Relaxed structures from a DFT study of Co on Ge's site at the 30° Shockley partial in Ge (Fd-3m)

They can include metastable forms and reference structures, such as a clean host or a free molecule. Learned potentials proposed many of the starting structures, and made any amorphous part.

The defect in the dipole's cell (CoGe575, net moment 1 μB), relaxed in r2SCAN:
576
Lattice="21.4749 -19.7064 0.976 20.3655 19.7064 -0.8394 0 0 16.0607" pbc="T T T"
Ge 12.51 9.43 -0.349
Ge 28.771 10.25 -0.277
Ge 17.221 6.149 -0.169
Ge 26.495 6.959 -0.188
Ge 19.522 9.419 -0.153
Ge 26.471 9.41 -0.197
Ge 14.848 10.245 -0.223
Ge 14.865 12.718 -0.208
Ge 21.944 2.86 -0.057
Ge 17.277 3.689 -0.099
Ge 24.248 3.683 -0.083
Ge 24.189 6.138 -0.138
Ge 19.544 6.959 -0.139
Ge 21.842 10.234 -0.147
Ge 21.849 12.693 -0.115
Ge 17.209 13.522 -0.127
Ge 24.165 13.513 -0.143
Ge 24.201 15.97 -0.073
Ge 17.272 15.986 -0.037
Ge 19.614 16.809 -0.021
Ge 19.747 -0.416 0.082
Ge 15.198 0.405 0.07
Ge 22.047 0.403 0.059
Ge 12.933 -0.429 0.152
Ge 12.969 -2.901 0.287
Ge 26.902 -2.867 0.254
Ge 31.807 -3.514 0.351
Ge 10.747 -6.304 0.463
Ge 31.66 -6.024 0.494
Ge 10.739 -3.897 0.46
Ge 8.409 -7.024 0.586
Ge 6.138 -2.895 0.703
Co 34.032 -2.812 0.864
Ge 6.203 -0.409 0.879
Ge 3.947 0.43 0.981
Ge 41.289 -0.426 1.121
Ge 39.001 0.413 1.186
Ge 4.233 2.889 1.207
Ge 6.602 3.693 1.281
Ge 6.65 6.161 1.366
Ge 34.268 -0.544 1.486
Ge 34.565 3.763 1.516
Ge 34.587 6.203 1.553
Ge 8.999 6.953 1.572
Ge 11.349 10.303 1.621
Ge 11.432 2.812 1.749
Ge 32.267 2.983 1.733
Ge 13.709 6.141 1.738
Ge 29.961 7.007 1.679
Ge 29.944 9.447 1.7
Ge 9.598 -0.653 1.794
Ge 13.752 3.674 1.826
Ge 27.668 6.151 1.807
Ge 16.036 6.964 1.821
Ge 16.023 9.431 1.796
Ge 18.354 10.241 1.85
Ge 25.312 10.226 1.819
Ge 25.311 12.677 1.845
Ge 18.457 2.864 1.933
Ge 25.422 2.863 1.924
Ge 20.771 3.68 1.938
Ge 27.717 3.696 1.862
Ge 20.712 6.137 1.879
Ge 23.026 6.954 1.87
Ge 23 9.409 1.857
Ge 18.369 12.704 1.881
Ge 20.696 13.519 1.901
Ge 30.123 -0.4 2.021
Ge 25.56 0.406 2.013
Ge 20.747 15.979 1.982
Ge 23.071 16.808 1.959
Ge 16.286 -0.419 2.131
Ge 23.258 -0.417 2.055
Ge 11.747 0.385 2.132
Ge 18.586 0.408 2.087
Ge 18.764 -16.82 2.205
Ge 21.086 -15.987 2.18
Ge 21.073 -3.689 2.205
Ge 16.422 -2.876 2.224
Ge 23.387 -2.872 2.206
Ge 21.14 -13.527 2.254
Ge 16.528 -12.69 2.317
Ge 23.466 -12.706 2.266
Ge 16.528 -10.239 2.339
Ge 23.484 -10.244 2.295
Ge 18.839 -9.42 2.296
Ge 25.814 -9.428 2.338
Ge 18.816 -6.965 2.28
Ge 25.807 -6.963 2.314
Ge 14.173 -6.167 2.349
Ge 21.129 -6.146 2.265
Ge 14.128 -3.711 2.292
Ge 28.127 -3.675 2.292
Ge 30.476 -2.834 2.316
Ge 28.139 -6.14 2.387
Ge 9.58 -3.01 2.434
Ge 32.272 0.629 2.403
Ge 30.498 -10.263 2.498
Ge 11.897 -9.464 2.463
Ge 11.882 -7.024 2.483
Ge 32.845 -6.906 2.528
Ge 7.253 -6.219 2.613
Ge 35.178 -6.057 2.727
Ge 7.274 -3.779 2.656
Ge 35.244 -3.533 2.739
Ge 7.578 0.377 2.803
Ge 37.629 -2.881 2.971
Ge 2.831 -0.426 2.981
Ge 0.546 0.418 3.046
Ge 37.897 -0.426 3.197
Ge 35.635 0.429 3.307
Ge 7.8 2.827 3.271
Ge 35.703 2.902 3.479
Ge 10.176 6.09 3.616
Ge 33.432 7.008 3.579
Ge 10.171 3.591 3.681
Ge 31.104 3.876 3.703
Ge 31.096 6.285 3.698
Ge 12.509 6.952 3.714
Ge 12.511 9.442 3.659
Ge 28.789 10.235 3.738
Ge 17.214 6.143 3.845
Ge 26.507 6.965 3.823
Ge 26.477 9.417 3.816
Ge 14.841 10.276 3.776
Ge 14.855 12.763 3.784
Ge 14.947 2.856 3.878
Ge 28.874 2.883 3.867
Ge 17.27 3.681 3.918
Ge 24.256 3.681 3.929
Ge 24.2 6.138 3.874
Ge 19.538 6.957 3.876
Ge 19.521 9.418 3.859
Ge 21.842 10.235 3.866
Ge 21.856 12.695 3.896
Ge 17.207 13.529 3.89
Ge 24.175 13.514 3.87
Ge 24.223 15.974 3.937
Ge 28.918 0.411 3.994
Ge 21.952 2.862 3.955
Ge 17.28 15.988 3.999
Ge 19.613 16.812 4.011
Ge 19.796 -0.413 4.083
Ge 26.65 -0.417 4.073
Ge 15.073 0.402 4.118
Ge 22.096 0.406 4.059
Ge 22.219 -16.816 4.18
Ge 17.64 -15.976 4.239
Ge 24.559 -15.985 4.199
Ge 17.596 -3.695 4.231
Ge 24.577 -3.694 4.232
Ge 19.899 -2.87 4.2
Ge 12.765 -0.455 4.23
Ge 17.676 -13.52 4.305
Ge 24.622 -13.523 4.277
Ge 19.99 -12.7 4.272
Ge 26.961 -12.71 4.339
Ge 19.998 -10.241 4.3
Ge 22.318 -9.423 4.299
Ge 15.347 -6.973 4.345
Ge 22.298 -6.965 4.282
Ge 17.653 -6.151 4.289
Ge 24.622 -6.152 4.305
Ge 12.97 -2.903 4.309
Ge 26.9 -2.864 4.262
Ge 13.069 -10.266 4.44
Ge 26.99 -10.239 4.36
Ge 15.369 -9.425 4.356
Ge 29.345 -6.937 4.423
Ge 31.71 -3.579 4.435
Ge 29.329 -9.422 4.478
Ge 10.699 -6.176 4.487
Ge 31.683 -6.075 4.512
Ge 10.681 -3.712 4.492
Ge 8.405 -7.023 4.603
Ge 6.183 -2.925 4.709
Ge 34.108 -2.843 4.837
Ge 6.4 -0.458 4.824
Ge 4.098 0.409 4.945
Ge 32.313 0.642 4.963
Ge 41.233 -0.424 5.181
Ge 4.255 2.878 5.21
Ge 34.453 -0.417 5.289
Ge 38.947 0.422 5.263
Ge 6.615 3.682 5.276
Ge 6.658 6.153 5.37
Ge 34.586 3.783 5.502
Ge 32.29 2.994 5.621
Ge 34.594 6.217 5.566
Ge 9.002 6.945 5.583
Ge 11.345 10.282 5.642
Ge 29.956 7.012 5.745
Ge 29.944 9.449 5.742
Ge 11.401 2.796 5.779
Ge 13.734 3.658 5.845
Ge 13.696 6.132 5.755
Ge 27.663 6.154 5.829
Ge 16.027 6.963 5.829
Ge 16.017 9.435 5.798
Ge 25.311 10.223 5.835
Ge 30.263 -0.366 5.934
Ge 18.462 2.864 5.943
Ge 25.416 2.865 5.947
Ge 20.774 3.682 5.95
Ge 27.709 3.7 5.87
Ge 20.714 6.139 5.889
Ge 23.028 6.954 5.88
Ge 22.999 9.409 5.87
Ge 18.353 10.235 5.862
Ge 18.373 12.697 5.892
Ge 25.305 12.673 5.866
Ge 20.701 13.517 5.912
Ge 20.765 15.976 5.994
Ge 23.088 16.808 5.968
Ge 16.324 -0.421 6.095
Ge 23.23 -0.418 6.102
Ge 18.614 0.409 6.067
Ge 25.521 0.409 6.077
Ge 18.758 -16.813 6.235
Ge 21.081 -15.982 6.205
Ge 21.072 -3.689 6.22
Ge 16.426 -2.878 6.229
Ge 23.386 -2.872 6.22
Ge 21.137 -13.523 6.274
Ge 16.535 -12.683 6.327
Ge 23.463 -12.7 6.285
Ge 23.485 -10.237 6.311
Ge 18.841 -9.417 6.313
Ge 18.814 -6.963 6.3
Ge 25.812 -6.956 6.329
Ge 21.127 -6.146 6.283
Ge 14.134 -3.715 6.312
Ge 28.115 -3.659 6.312
Ge 11.572 0.359 6.254
Ge 16.53 -10.233 6.354
Ge 25.816 -9.422 6.356
Ge 11.886 -7.029 6.447
Ge 14.179 -6.17 6.357
Ge 28.145 -6.13 6.4
Ge 30.452 -2.803 6.37
Ge 30.495 -10.274 6.514
Ge 11.898 -9.467 6.452
Ge 32.836 -6.937 6.569
Ge 7.246 -6.225 6.635
Ge 9.547 -3.001 6.584
Ge 7.251 -3.787 6.706
Ge 35.182 -6.147 6.787
Ge 35.225 -3.678 6.891
Ge 2.901 -0.424 6.94
Ge 7.39 0.413 6.927
Ge 37.586 -2.884 6.984
Ge 0.614 0.418 7.02
Ge 9.528 -0.647 7.257
Ge 37.746 -0.415 7.253
Ge 7.762 2.847 7.304
Ge 35.442 0.448 7.385
Ge 35.657 2.914 7.496
Ge 10.164 6.088 7.637
Ge 33.434 7.011 7.596
Ge 10.151 3.593 7.704
Ge 31.157 3.703 7.707
Ge 31.139 6.164 7.71
Ge 12.502 6.943 7.733
Ge 12.509 9.427 7.679
Ge 26.495 6.96 7.841
Ge 26.471 9.41 7.832
Ge 14.849 10.239 7.801
Ge 28.772 10.25 7.754
Ge 14.875 12.709 7.819
Ge 14.961 2.856 7.889
Ge 28.87 2.891 7.877
Ge 17.276 3.689 7.927
Ge 24.246 3.684 7.946
Ge 24.188 6.138 7.891
Ge 17.22 6.15 7.854
Ge 19.543 6.959 7.89
Ge 19.521 9.419 7.875
Ge 21.842 10.234 7.882
Ge 21.848 12.694 7.915
Ge 17.216 13.516 7.902
Ge 24.164 13.512 7.888
Ge 29.073 0.443 7.955
Ge 21.943 2.86 7.971
Ge 17.277 15.978 7.997
Ge 24.202 15.97 7.962
Ge 19.617 16.807 8.015
Ge 19.747 -0.415 8.111
Ge 26.766 -0.411 8.058
Ge 15.198 0.406 8.098
Ge 22.046 0.404 8.087
Ge 22.236 -16.817 8.19
Ge 24.573 -15.988 8.204
Ge 17.587 -3.693 8.246
Ge 24.572 -3.687 8.247
Ge 19.89 -2.871 8.215
Ge 12.933 -0.429 8.181
Ge 17.614 -15.983 8.262
Ge 17.664 -13.524 8.324
Ge 24.628 -13.526 8.285
Ge 19.982 -12.704 8.29
Ge 26.967 -12.72 8.349
Ge 19.997 -10.244 8.316
Ge 22.317 -9.424 8.316
Ge 22.302 -6.964 8.297
Ge 17.641 -6.149 8.306
Ge 24.625 -6.148 8.32
Ge 12.969 -2.902 8.317
Ge 26.896 -2.864 8.281
Ge 26.989 -10.248 8.374
Ge 15.363 -9.43 8.373
Ge 15.335 -6.978 8.363
Ge 29.331 -6.944 8.443
Ge 13.052 -10.248 8.458
Ge 29.326 -9.429 8.493
Ge 10.748 -6.306 8.495
Ge 31.666 -6.087 8.541
Ge 10.74 -3.898 8.491
Ge 31.667 -3.59 8.476
Ge 8.41 -7.025 8.617
Ge 6.139 -2.896 8.736
Ge 34.038 -2.834 8.906
Ge 6.203 -0.41 8.91
Ge 3.946 0.428 9.013
Ge 41.293 -0.427 9.151
Ge 39.006 0.414 9.221
Ge 4.231 2.887 9.239
Ge 6.6 3.688 9.312
Ge 34.267 -0.393 9.403
Ge 6.647 6.156 9.397
Ge 34.565 3.761 9.548
Ge 34.586 6.2 9.585
Ge 8.995 6.942 9.604
Ge 29.959 7.01 9.713
Ge 29.944 9.448 9.733
Ge 11.344 10.272 9.659
Ge 9.598 -0.654 9.825
Ge 11.432 2.81 9.779
Ge 32.259 2.991 9.762
Ge 13.708 6.138 9.767
Ge 27.667 6.154 9.838
Ge 16.038 6.956 9.847
Ge 16.026 9.419 9.822
Ge 25.312 10.225 9.85
Ge 13.752 3.671 9.856
Ge 27.712 3.7 9.892
Ge 20.711 6.138 9.908
Ge 23.025 6.953 9.9
Ge 23 9.409 9.887
Ge 18.354 10.236 9.88
Ge 18.37 12.699 9.915
Ge 25.311 12.676 9.876
Ge 20.696 13.517 9.933
Ge 30.093 -0.395 10.05
Ge 25.551 0.409 10.044
Ge 18.456 2.866 9.961
Ge 25.418 2.866 9.954
Ge 20.771 3.68 9.968
Ge 20.741 15.976 10.02
Ge 23.067 16.806 9.994
Ge 23.251 -0.417 10.085
Ge 18.586 0.409 10.117
Ge 18.764 -16.82 10.239
Ge 21.085 -15.988 10.212
Ge 21.067 -3.689 10.232
Ge 23.379 -2.872 10.232
Ge 16.286 -0.418 10.16
Ge 11.748 0.383 10.162
Ge 21.139 -13.529 10.286
Ge 16.527 -12.691 10.349
Ge 23.465 -12.709 10.297
Ge 23.482 -10.246 10.326
Ge 18.838 -9.421 10.327
Ge 18.814 -6.965 10.31
Ge 25.8 -6.968 10.345
Ge 21.127 -6.147 10.295
Ge 14.129 -3.711 10.322
Ge 28.084 -3.68 10.334
Ge 16.422 -2.876 10.253
Ge 16.527 -10.24 10.37
Ge 25.81 -9.432 10.37
Ge 14.174 -6.167 10.38
Ge 28.128 -6.146 10.424
Ge 30.404 -2.824 10.411
Ge 32.245 0.635 10.405
Ge 30.491 -10.278 10.532
Ge 11.898 -9.465 10.497
Ge 11.883 -7.025 10.516
Ge 9.581 -3.011 10.465
Ge 32.837 -6.948 10.589
Ge 7.253 -6.22 10.644
Ge 7.276 -3.781 10.687
Ge 35.188 -6.168 10.794
Ge 7.577 0.375 10.834
Ge 35.227 -3.703 10.906
Ge 37.599 -2.906 10.991
Ge 2.829 -0.428 11.014
Ge 0.542 0.413 11.081
Ge 37.891 -0.448 11.22
Ge 35.63 0.378 11.341
Ge 7.799 2.823 11.301
Ge 35.696 2.867 11.502
Ge 10.173 6.081 11.648
Ge 33.433 6.998 11.615
Ge 10.17 3.585 11.712
Ge 31.101 3.875 11.735
Ge 31.094 6.283 11.732
Ge 12.507 6.938 11.747
Ge 12.509 9.422 11.698
Ge 26.477 9.417 11.847
Ge 14.848 10.23 11.816
Ge 28.788 10.235 11.77
Ge 14.87 12.697 11.834
Ge 14.947 2.856 11.909
Ge 28.869 2.887 11.897
Ge 17.27 3.68 11.948
Ge 17.214 6.142 11.877
Ge 24.199 6.138 11.905
Ge 19.538 6.956 11.907
Ge 26.506 6.965 11.855
Ge 19.521 9.416 11.891
Ge 21.842 10.233 11.897
Ge 21.855 12.693 11.928
Ge 17.204 13.514 11.926
Ge 24.175 13.512 11.901
Ge 28.905 0.417 12.029
Ge 21.951 2.862 11.986
Ge 24.255 3.682 11.961
Ge 17.234 15.974 12.041
Ge 24.223 15.972 11.968
Ge 19.584 16.804 12.046
Ge 19.795 -0.412 12.115
Ge 26.639 -0.416 12.102
Ge 15.073 0.402 12.149
Ge 22.095 0.406 12.092
Ge 22.216 -16.821 12.214
Ge 24.555 -15.989 12.231
Ge 19.898 -2.869 12.231
Ge 17.631 -15.991 12.273
Ge 17.671 -13.532 12.336
Ge 24.618 -13.527 12.308
Ge 19.985 -12.707 12.303
Ge 19.994 -10.247 12.331
Ge 22.313 -9.428 12.33
Ge 22.293 -6.969 12.312
Ge 17.652 -6.151 12.319
Ge 24.614 -6.155 12.336
Ge 17.596 -3.696 12.261
Ge 24.554 -3.697 12.262
Ge 12.971 -2.903 12.34
Ge 26.865 -2.866 12.297
Ge 12.765 -0.455 12.261
Ge 26.957 -12.715 12.37
Ge 26.985 -10.245 12.391
Ge 15.368 -9.427 12.388
Ge 15.346 -6.975 12.376
Ge 13.071 -10.273 12.474
Ge 29.323 -9.431 12.511
Ge 29.335 -6.948 12.457
Ge 10.7 -6.175 12.519
Ge 10.683 -3.711 12.523
Ge 31.677 -3.595 12.486
Ge 8.406 -7.023 12.635
Ge 31.672 -6.092 12.559
Ge 6.183 -2.926 12.739
Ge 34.072 -2.893 12.939
Ge 6.399 -0.459 12.855
Ge 4.096 0.407 12.976
Ge 32.313 0.613 12.974
Ge 41.221 -0.432 13.214
Ge 4.253 2.876 13.241
Ge 34.447 -0.461 13.325
Ge 38.929 0.399 13.299
Ge 6.614 3.678 13.307
Ge 6.655 6.148 13.401
Ge 34.588 3.746 13.537
Ge 32.289 2.97 13.643
Ge 34.595 6.191 13.599
Ge 8.998 6.938 13.614
Ge 11.338 10.269 13.674
Ge 11.401 2.794 13.81
Ge 13.697 6.127 13.789
Ge 29.956 7.011 13.778
Ge 16.021 9.422 13.842
Ge 29.944 9.449 13.774
Ge 13.735 3.654 13.878
Ge 27.709 3.701 13.904
Ge 20.714 6.138 13.921
Ge 27.662 6.155 13.86
Ge 16.029 6.954 13.868
Ge 23.027 6.953 13.911
Ge 22.999 9.408 13.901
Ge 18.353 10.233 13.895
Ge 25.311 10.222 13.866
Ge 18.372 12.695 13.929
Ge 25.305 12.672 13.897
Ge 20.7 13.514 13.944
Ge 30.255 -0.386 13.95
Ge 18.462 2.865 13.975
Ge 25.416 2.865 13.979
Ge 20.774 3.681 13.981
Ge 20.757 15.974 14.02
Ge 23.083 16.808 13.994
Ge 16.324 -0.42 14.126
Ge 23.23 -0.418 14.135
Ge 18.614 0.409 14.1
Ge 25.523 0.408 14.112
Ge 21.07 -15.991 14.236
Ge 18.745 -16.831 14.268
Ge 21.131 -13.531 14.305
Ge 23.458 -12.705 14.315
Ge 23.48 -10.243 14.342
Ge 18.838 -9.422 14.344
Ge 18.812 -6.966 14.33
Ge 21.125 -6.148 14.314
Ge 14.135 -3.715 14.343
Ge 21.068 -3.691 14.253
Ge 28.088 -3.666 14.331
Ge 16.427 -2.877 14.261
Ge 23.38 -2.873 14.255
Ge 11.573 0.358 14.286
Ge 16.531 -12.693 14.357
Ge 16.527 -10.24 14.385
Ge 25.811 -9.427 14.387
Ge 25.805 -6.962 14.358
Ge 14.179 -6.17 14.388
Ge 28.135 -6.134 14.431
Ge 30.414 -2.821 14.415
Ge 30.49 -10.284 14.546
Ge 11.898 -9.468 14.482
Ge 11.886 -7.029 14.477
Ge 32.829 -6.956 14.614
Ge 9.547 -3 14.614
Ge 7.245 -6.224 14.666
Ge 7.252 -3.787 14.736
Ge 35.179 -6.179 14.8
Ge 37.509 -2.917 15.036
Ge 2.898 -0.425 14.97
Ge 0.61 0.414 15.049
Ge 7.391 0.414 14.958
Ge 35.1 -3.734 15.051
Ge 9.528 -0.647 15.287
Ge 37.727 -0.446 15.29
Ge 7.763 2.848 15.335
Ge 35.408 0.365 15.469
Ge 35.64 2.86 15.541
Ge 33.435 7.005 15.623
Ge 10.152 3.594 15.735
Ge 31.164 3.69 15.736
Ge 10.165 6.089 15.668
Ge 31.143 6.154 15.738
Ge 12.503 6.945 15.765
Ge 14.962 2.855 15.921
Ge 28.873 2.885 15.906
Ge 29.092 0.439 15.988
Ge 26.78 -0.413 16.088
Ge 22.234 -16.819 16.219
Ge 24.571 -15.989 16.233
Ge 19.891 -2.871 16.249
Ge 17.595 -16.003 16.293
Ge 24.627 -13.527 16.315
Ge 19.975 -12.712 16.32
Ge 19.993 -10.25 16.346
Ge 22.314 -9.427 16.347
Ge 22.3 -6.966 16.327
Ge 17.641 -6.15 16.336
Ge 17.587 -3.693 16.279
Ge 24.575 -3.688 16.281
Ge 17.655 -13.538 16.354
Ge 26.967 -12.719 16.379
Ge 26.991 -10.246 16.404
Ge 15.363 -9.432 16.403
Ge 15.335 -6.979 16.393
Ge 24.625 -6.149 16.351
Ge 13.053 -10.252 16.485
Ge 29.327 -9.422 16.521
Ge 29.34 -6.936 16.466
